Relaxed structures: amorphous Ta55Si31Al14 oxide

A learned potential made each cell by melting and quenching, and DFT then relaxed it at 0 K.

A cell of the glass, with its volume free (Al4O71Si10Ta18), relaxed in r2SCAN+rVV10:
103
Lattice="11.5071 0 0 0 11.5071 0 0 0 11.5071" pbc="T T T"
O 4.942 1.036 0.046
O 1.852 5.012 0.031
O 8.226 2.144 0.123
O 10.54 4.672 0.247
O 8.37 10.935 0.174
O 10.603 9.29 0.335
Ta 8.763 3.962 0.383
O 7.773 8.285 0.488
O 5.938 10.052 0.648
O 7.709 5.507 0.734
O 4.377 6.049 0.937
Si 2.254 10.469 0.858
Si 8.377 0.797 1.062
Al 11.481 1.101 1.298
Ta 5.203 0.059 1.549
O 3.496 3.617 1.636
O 0.816 10.972 1.626
O 9.841 0.836 1.739
O 3.551 10.415 1.768
Ta 7.478 7.024 1.903
O 7.017 0.703 1.984
Al 11.196 9.609 1.981
O 0.947 2.232 2.197
O 8.998 3.618 2.207
Si 4.364 6.808 2.367
O 5.781 7.636 2.421
O 0.624 8.329 2.65
O 4.064 1.371 2.688
O 3.132 7.77 2.673
Ta 2.49 2.758 2.982
O 8.741 7.644 3.083
O 7.107 5.422 3.345
O 10.155 9.974 3.313
O 4.413 5.74 3.605
Si 1.87 8.134 3.621
Al 8.401 4.2 3.694
O 5.309 11 3.82
O 1.998 4.325 3.938
O 2.401 1.524 4.52
O 7.162 3.242 4.534
Ta 5.639 4.584 4.482
O 2.151 9.463 4.523
Ta 4.215 1.023 4.604
O 4.525 3.031 4.604
Ta 9.439 8.9 4.601
O 1.635 6.94 4.699
O 7.669 9.59 4.724
O 9.591 4.726 4.782
O 10.165 7.267 5.322
Ta 6.196 10.401 5.502
Ta 1.907 5.275 5.559
O 8.635 1.254 5.705
O 5.866 0.955 5.752
Al 7.161 2.11 5.89
Si 10.075 5.761 5.882
O 3.685 11.109 5.883
O 11.232 1.923 6.012
Si 2.466 10.028 6.008
O 5.289 8.87 6.052
O 10.12 9.795 6.134
O 5.79 5.177 6.165
O 0.084 5.22 6.345
O 1.969 3.512 6.483
Si 9.794 1.621 6.714
O 3.325 5.642 6.678
O 1.132 10.663 6.669
O 2.92 8.847 7.044
O 9.122 5.703 7.202
O 7 10.628 7.232
O 7.23 2.97 7.383
Ta 0.396 3.168 7.358
O 9.785 3.074 7.549
Si 4.474 8.659 7.495
Ta 11.075 10.455 7.7
O 9.94 0.431 7.847
Ta 4.738 5.299 8.077
O 4.843 7.252 8.103
Ta 8.144 4.375 8.178
O 4.687 3.324 8.288
O 0.869 1.73 8.399
O 4.881 9.878 8.484
O 6.59 5.317 8.65
O 10.65 8.933 8.724
Si 6.3 10.651 8.711
O 3.404 0.869 8.99
O 0.391 4.36 8.976
O 6.117 0.698 9.148
O 0.64 10.749 9.478
Ta 4.754 1.969 9.663
O 3.74 5.383 9.674
O 7.143 9.753 9.771
O 8.746 4.166 9.909
Ta 1.752 1.299 10.057
O 0.316 7.115 10.256
Ta 0.204 9.042 10.41
O 2.902 2.789 10.516
Ta 0.359 5.276 10.581
O 5.332 3.526 10.893
O 0.25 1.638 11.163
O 2.483 0.14 11.329
Ta 3.823 4.487 11.437
Si 7.326 9.738 11.384
O 1.81 9.167 11.48

A cell of the glass, with its volume free (Al5O70Si10Ta17), relaxed in r2SCAN+rVV10:
102
Lattice="11.374 0 0 0 11.374 0 0 0 11.374" pbc="T T T"
O 7.01 1.622 0.114
O 4.186 1.066 0.221
O 0.574 9.424 0.215
O 2.232 5.617 0.604
Si 3.392 11.079 0.556
O 6.374 8.536 0.661
Al 6.449 4.991 0.756
O 5 6.034 0.901
O 9.285 8.796 0.88
Si 8.008 0.708 0.976
O 10.68 2.639 1.226
O 3.961 3.805 1.427
O 4.418 10.14 1.36
O 2.179 0.037 1.546
Si 3.562 5.418 1.471
O 7.196 10.823 1.509
O 10.89 11.359 1.808
Ta 10.693 4.44 1.904
O 9.983 6.28 1.882
O 7.449 4.434 1.99
O 8.768 1.355 2.282
Si 10.412 1.461 2.313
Ta 5.983 9.604 2.269
Ta 0.948 10.158 2.337
O 2.295 8.683 2.435
Ta 9.438 7.874 2.628
O 0.878 4.263 2.873
O 10.952 8.904 2.914
O 3.399 5.992 2.996
O 7.606 8.442 3.07
O 9.52 4.079 3.35
O 5.076 8.161 3.421
O 11.261 1.867 3.642
O 6.049 3.156 3.832
Ta 2.883 7.635 3.813
O 6.033 10.795 3.812
Ta 7.611 4.277 3.895
O 1.226 10.731 4.044
O 3.242 3.228 4.138
O 6.912 5.948 4.15
Al 6.55 7.621 4.283
Ta 1.351 2.976 4.414
O 1.204 7.111 4.514
O 9.658 7.325 4.504
Si 4.73 2.901 4.744
O 4.756 1.332 5.122
Si 5.837 0.125 5.251
O 3.297 8.823 5.252
O 1.745 1.488 5.504
Ta 11.087 7.647 5.742
O 0.844 4.08 5.795
O 8.055 4.135 5.819
O 6.835 8.25 5.858
O 7.172 0.642 6.038
O 4.99 3.85 6.049
Ta 1.351 11.033 5.975
O 0.735 9.131 6.082
O 5.169 10.418 6.221
Si 3.906 9.545 6.585
O 11.281 6.317 7.006
O 9.667 8.8 6.96
O 11.284 11.338 6.972
O 2.557 6.35 7.056
O 2.79 10.619 7.117
Si 8.106 4.74 7.338
O 7.928 6.353 7.321
Ta 1.285 4.964 7.528
Ta 7.774 8.274 7.453
Si 7.616 0.236 7.579
O 2.837 3.777 7.668
O 4.194 8.449 7.7
O 7.216 10.065 7.783
Ta 4.673 4.028 7.908
O 9.141 0.323 7.975
Al 10.226 10.33 8.03
O 9.457 4.491 8.134
O 6.85 4.003 8.228
O 6.845 1.22 8.635
O 4.602 5.696 8.682
Ta 3.145 7.226 8.746
O 0.439 3.972 8.983
O 6.743 7.964 9.091
O 4.771 2.656 9.248
O 1.761 8.516 9.19
O 1.817 5.886 9.336
O 9.336 9.282 9.426
O 0.103 10.519 9.481
Al 10.18 4.075 9.651
Ta 7.056 2.642 9.839
Si 1.39 9.739 10.149
O 8.798 3.095 10.155
O 4.111 7.602 10.343
O 2.761 10.506 10.548
O 2.395 3.318 10.637
Al 1.35 4.784 10.641
Ta 5.99 7.379 10.671
O 5.86 3.784 10.998
O 7.241 6.017 10.974
Ta 10.019 9.934 10.989
Ta 4.068 2.853 11.143
O 9.104 0.171 11.245
O 10.975 4.747 11.21

A cell of the glass, with its volume free (Al4O71Si10Ta18), relaxed in r2SCAN+rVV10:
103
Lattice="11.2597 0 0 0 11.2597 0 0 0 11.2597" pbc="T T T"
O 10.716 4.307 0.057
Si 5.703 8.541 0.093
O 10.765 6.97 0.331
O 4.124 8.408 0.294
O 6.463 7.189 0.426
O 0.962 1.465 0.56
O 6.28 4.331 0.612
Si 9.816 5.577 0.592
Al 3.065 7.09 0.649
O 3.967 2.954 0.685
O 3.907 5.596 0.847
O 1.223 9.634 0.807
O 3.511 0.387 0.902
O 6.272 9.83 0.926
Si 4.792 4.307 1.146
Ta 10.737 9.464 1.411
O 1.445 3.898 1.636
Ta 1.773 0.148 1.689
O 9.461 5.337 2.126
O 2.174 7.245 2.217
O 7.252 0.679 2.266
Si 6.888 10.361 2.275
O 11.027 11.012 2.317
O 8.281 9.553 2.621
O 4.984 4.152 2.793
O 10.409 8.284 2.91
O 1.873 1.598 2.998
O 2.531 10.331 3.176
O 7.959 3.046 3.366
Ta 1.288 3.306 3.436
Al 9.252 4.193 3.396
O 5.806 10.121 3.497
Si 7.615 1.528 3.623
O 10.724 3.238 3.628
Si 9.013 8.577 3.704
O 2.612 4.805 3.769
Ta 1.984 6.789 3.969
O 8.159 7.323 4.134
O 8.847 0.694 4.34
O 0.361 5.782 4.326
Ta 4.51 4.912 4.394
O 6.295 1.307 4.599
O 3.713 6.689 4.766
O 6.146 5.767 4.924
O 1.584 8.442 4.902
O 0.579 0.045 4.999
O 9.143 5.059 4.976
Ta 2.219 10.277 5.007
O 9.36 9.376 5.122
Ta 5.318 11.008 5.073
O 3.526 0.655 5.284
O 1.738 3.008 5.349
Ta 10.091 0.015 5.593
O 4.456 3.479 5.567
O 3.987 9.47 5.623
Ta 7.734 6.251 5.727
Ta 10.871 5.424 6.083
O 6.509 10.346 6.292
Ta 3.057 2.484 6.539
O 9.983 6.975 6.631
O 9.884 1.459 6.707
O 7.649 7.903 6.747
O 1.349 5.676 6.76
Al 9.334 8.612 6.862
O 10.514 3.911 7.115
O 7.513 4.928 7.085
O 2.043 10.062 7.072
O 10.38 10.097 7.179
O 1.691 1.37 7.373
O 5.307 8.357 7.512
Ta 3.516 8.747 7.486
O 2.906 3.917 7.745
O 4.254 1.169 7.786
O 6.224 2.779 8.146
O 3.057 7.039 8.135
Ta 6.747 9.468 8.145
Ta 9.959 2.495 8.364
Si 7.096 4.137 8.447
O 6.596 0.082 8.538
O 8.632 9.231 8.512
Ta 2.066 5.477 8.588
Ta 2.353 0.186 8.659
Si 5.631 1.376 8.689
O 3.63 9.95 8.937
O 8.503 3.454 9.011
O 9.537 0.725 9.14
O 0.246 5.919 9.075
Ta 10.22 10.237 9.332
O 0.185 2.647 9.424
O 6.368 5.203 9.361
O 11.129 8.469 9.422
O 0.758 10.929 9.447
O 6.177 8.969 9.829
O 2.785 1.516 9.996
O 2.211 4.355 10.159
Si 0.349 7.142 10.181
O 5.324 1.398 10.287
O 1.931 7 10.528
O 8.617 5.744 10.849
Al 6.904 5.675 10.968
Si 3.972 1.571 11.137
Ta 1.001 3.286 11.132
O 9.695 9.981 11.163

A cell of the glass, with its volume free (Al5O68Si9Ta17), relaxed in r2SCAN+rVV10:
99
Lattice="11.3373 0 0 0 11.3373 0 0 0 11.3373" pbc="T T T"
O 7.969 10.564 0.118
O 2.505 11.185 0.11
O 1.341 3.163 0.248
Ta 4.984 6.57 0.349
O 8.72 6.426 0.608
O 4.434 2.03 0.772
O 7.306 1.573 0.861
Ta 3.177 3.359 0.892
O 10.379 11.055 0.866
O 4.135 9.643 1.032
O 4.015 4.952 1.097
Ta 8.637 0.487 1.58
O 1.134 9.809 1.756
Al 2.803 10.435 1.861
Si 8.982 7.177 2.054
O 10.621 7.496 2.056
O 5.341 6.83 2.162
O 8.011 8.398 2.257
O 9.507 1.868 2.62
O 2.56 3.077 2.655
O 2.471 7.109 2.669
Ta 0.954 8.157 2.662
O 2.681 0.428 3.038
O 7.928 10.914 2.973
O 8.754 5.98 3.129
O 3.168 9.399 3.425
Ta 4.337 7.778 3.476
O 0.514 1.626 3.61
Si 2.084 1.869 3.591
O 5.783 8.847 3.773
Al 7.49 9.363 3.752
Si 10.389 2.234 3.929
O 10.624 3.826 4.216
O 0.648 8.742 4.367
Al 3.283 10.791 4.484
O 8.88 8.618 4.644
O 4.743 0.343 4.721
Ta 9.385 5.213 4.696
O 8.078 3.84 4.808
O 2.714 2 5.054
O 10.741 6.585 5.11
O 4.275 6.831 5.052
O 9.821 1.509 5.264
O 5.229 3.309 5.283
Ta 10.429 8.473 5.532
O 7.078 10.139 5.497
Ta 4.454 1.76 5.926
Al 6.896 3.231 5.892
O 10.691 10.408 5.892
O 2.504 10.516 5.992
O 8.581 6.022 6.288
O 6.52 1.579 6.446
Si 10.138 0.463 6.467
O 2.968 5.26 6.651
Ta 4.315 6.686 7.044
O 4.048 8.551 7.03
Ta 6.92 11.092 6.978
O 6.195 6.629 7.213
O 8.729 0.235 7.269
O 4.782 11.323 7.347
O 7.169 4.086 7.362
Si 7.488 5.639 7.398
O 10.148 8.331 7.425
O 11.164 1.17 7.509
O 3.416 2.427 7.451
Ta 3.277 10.21 7.685
Ta 2.898 4.092 8.099
O 4.807 4.602 8.216
O 1.396 8.455 8.281
O 2.113 0.236 8.459
O 6.842 9.974 8.559
Si 0.906 1.283 8.694
Si 11.141 8.621 8.651
O 1.239 2.922 8.815
O 1.434 5.347 8.843
O 3.48 6.796 8.782
O 8.071 5.922 8.899
O 10.836 9.953 9.512
O 10.969 7.232 9.582
O 3.671 9.625 9.562
Si 5.206 4.03 9.706
O 5.964 2.65 9.885
Ta 1.933 7.218 9.911
O 8.613 8.295 10.011
O 3.56 3.804 10.101
O 0.352 0.932 10.183
Ta 9.268 6.481 10.166
Ta 0.628 4.326 10.299
O 10.146 4.68 10.269
Ta 7.146 9.417 10.322
O 5.826 5.263 10.561
O 5.371 11.208 10.699
O 1.266 8.751 10.873
Si 3.953 10.409 10.942
O 6.009 8.065 10.97
Ta 0.469 10.584 11.094
Al 5.87 1.51 11.214
O 1.199 5.872 11.206
O 3.36 7.253 11.226

A cell of the glass, with its volume free (Al4O71Si10Ta18), relaxed in r2SCAN+rVV10:
103
Lattice="11.2357 0 0 0 11.2357 0 0 0 11.2357" pbc="T T T"
O 6.746 2.109 0.621
O 0.306 0.83 0.672
O 9.574 7.25 0.665
O 3.614 10.602 0.867
O 5.88 7.388 1.012
O 7.695 9.493 0.967
Al 0.411 10.392 0.969
Si 0.056 2.352 1.086
O 1.434 3.283 1.084
O 1.307 7.161 1.391
Ta 4.984 5.843 1.473
O 3.247 4.789 1.755
Ta 1.306 5.308 1.794
O 6.218 4.507 1.896
O 10.68 5.155 2.038
O 10.339 9.96 2.203
Al 9.812 6.648 2.288
Ta 8.443 10.396 2.345
Ta 6.898 2.719 2.359
O 1.503 10.127 2.392
Si 3.098 10.557 2.368
O 7.84 0.923 2.571
O 10.717 2.359 2.643
O 8.241 6.864 2.941
O 3.225 0.772 3.059
O 8.437 3.555 3.078
O 4.354 6.676 3.159
O 3.87 9.44 3.203
O 5.377 2.306 3.347
O 10.841 7.544 3.517
Al 0.366 9.278 3.542
O 1.566 5.619 3.686
Si 9.779 2.986 3.818
O 7.922 9.512 3.833
Si 4.246 1.421 4.123
O 1.787 8.186 4.306
Si 0.837 6.845 4.437
Ta 3.935 7.996 4.425
Ta 7.49 7.616 4.453
O 5.116 0.249 4.828
O 10.489 4.098 4.767
O 5.777 8.39 4.808
O 9.157 1.903 4.917
O 6.816 5.913 4.968
O 11.076 10.034 5.012
O 3.366 2.309 5.128
O 4.622 4.545 5.426
O 6.932 3.414 5.719
Si 6.126 4.815 5.886
O 0.366 6.326 5.877
O 8.616 7.883 5.879
O 3.432 6.959 6.027
O 3.813 9.427 6.019
Si 3.611 3.528 6.183
Ta 0.39 4.389 6.332
O 0.606 2.437 6.356
Ta 8.1 2.13 6.489
O 2.27 4.383 6.467
Ta 5.32 10.587 6.481
O 7.045 0.659 6.616
Si 0.015 9.942 6.598
O 1.076 8.801 7.036
O 0.621 0.029 7.294
O 6.662 9.339 7.349
O 6.146 5.363 7.434
Ta 2.768 8.099 7.395
O 9.818 9.697 7.365
Si 0.077 1.502 7.54
O 4.304 2.95 7.515
O 4.42 0.426 7.56
O 9.664 1.651 7.592
Ta 8.336 8.599 7.686
O 8.243 3.643 7.945
O 10.79 4.341 7.962
O 8.569 6.702 8.095
O 3.827 9.15 8.534
O 2.294 7.033 8.837
Ta 7.315 5.189 8.898
Ta 3.991 1.807 9.104
O 0.238 2.04 9.073
Ta 9.866 3.098 9.347
O 2.61 3.248 9.334
O 5.861 1.411 9.414
O 11.084 7.217 9.542
O 3.138 0.245 9.692
O 8.445 8.662 9.685
O 8.41 1.951 9.886
O 9.138 4.974 9.922
O 6.532 3.866 9.978
Ta 9.375 6.923 10.101
O 7.15 6.635 10.2
Si 6.884 2.298 10.267
O 5.775 9.52 10.376
Ta 3.979 9.817 10.362
Ta 1.507 7.456 10.641
O 4.401 5.305 10.914
O 4.182 2.457 11.04
Ta 3.046 3.94 11.025
O 1.578 5.449 10.959
O 3.267 8.159 10.95
O 0.799 9.226 10.985
Al 6.873 8.32 11.068
O 10.348 3.084 11.214

A cell of the glass, with its volume free (Al5O70Si10Ta17), relaxed in r2SCAN+rVV10:
102
Lattice="11.2204 0 0 0 11.2204 0 0 0 11.2204" pbc="T T T"
O 10.15 8.454 0.027
O 7.376 8.029 0.188
O 9.929 1.94 0.285
O 1.69 8.512 0.296
O 8.408 10.475 0.256
Ta 6.621 9.777 0.359
O 11.103 10.842 0.394
O 10.254 6.019 0.544
Al 0.323 7.332 0.456
Si 0.034 1.215 0.686
O 5.971 0.356 1.044
Al 8.547 2.621 1.008
O 5.354 4.499 0.971
O 4.889 9.125 1.292
Ta 2.932 9.658 1.339
O 3.035 0.217 1.781
O 9.07 4.107 1.751
O 0.535 7.015 2.221
O 0.361 1.361 2.321
O 8 1.62 2.385
O 3.371 5.591 2.358
Ta 10.196 5.311 2.524
O 1.318 9.582 2.497
O 6.886 9.771 2.546
O 0.703 4.431 2.661
Ta 5.242 5.296 2.681
Ta 6.578 0.543 2.797
Al 2.096 1.205 2.826
O 9.072 6.88 2.978
O 5.876 7.043 3.02
O 3.388 8.443 2.969
O 2.802 2.735 3.051
Ta 5.237 8.817 3.353
O 6.719 4.379 3.525
Ta 2.357 4.471 3.559
Ta 1.272 8.114 3.706
O 4.92 10.762 3.789
Al 10.876 1.011 3.988
O 9.746 10.952 3.956
O 5.666 1.826 4.111
O 9.832 4.647 4.249
O 4.422 4.453 4.268
O 1.414 0.566 4.377
Si 9.216 7.649 4.398
O 1.941 6.402 4.485
O 10.775 8.145 4.486
O 8.264 8.922 4.681
O 7.234 0.053 4.821
O 10.348 2.249 5.03
Si 8.659 10.466 5.033
Ta 6.09 3.532 5.126
O 1.941 9.251 5.164
O 4.983 8.635 5.288
Si 9.535 3.564 5.426
O 7.903 3.224 5.544
O 1.996 4.086 5.462
Ta 5.28 0.346 5.602
O 8.858 6.629 5.601
Si 1.899 10.792 5.623
O 3.435 0.049 5.959
Ta 1.994 5.692 6.443
O 5.177 2.065 6.539
O 5.677 4.736 6.543
O 9.235 10.662 6.534
O 3.341 7.035 6.655
O 0.751 10.959 6.733
O 9.957 4.326 6.789
Si 4.602 8.009 6.757
O 0.35 6.3 6.872
O 6.019 10.576 7.067
O 10.06 8.215 7.242
Ta 9.595 6.168 7.27
O 5.923 7.259 7.282
Ta 10.612 9.878 7.649
O 7.849 5.524 7.72
Si 6.271 5.726 7.699
O 4.161 9.075 7.996
Al 4.279 2.029 8.195
O 2.572 2.347 8.229
O 2.366 5.096 8.25
Si 5.185 10.328 8.474
O 1.097 9.169 8.581
O 4.374 0.412 8.744
O 5.693 5.389 9.149
O 9.46 6.765 9.167
O 0.116 3.611 9.267
O 9.893 10.318 9.334
O 5.023 2.929 9.478
Ta 1.687 3.038 9.731
Si 2.422 5.794 9.725
O 3.538 6.991 9.686
Ta 2.435 8.577 9.686
O 6.082 9.875 9.756
O 1.131 6.75 10.084
Ta 6.096 4.041 10.515
O 3.321 9.948 10.603
O 2.561 4.517 10.695
O 7.653 5.318 10.782
Ta 8.747 6.759 10.844
Si 9.879 10.035 10.941
O 7.306 2.743 11.025
O 1.353 1.751 11.131
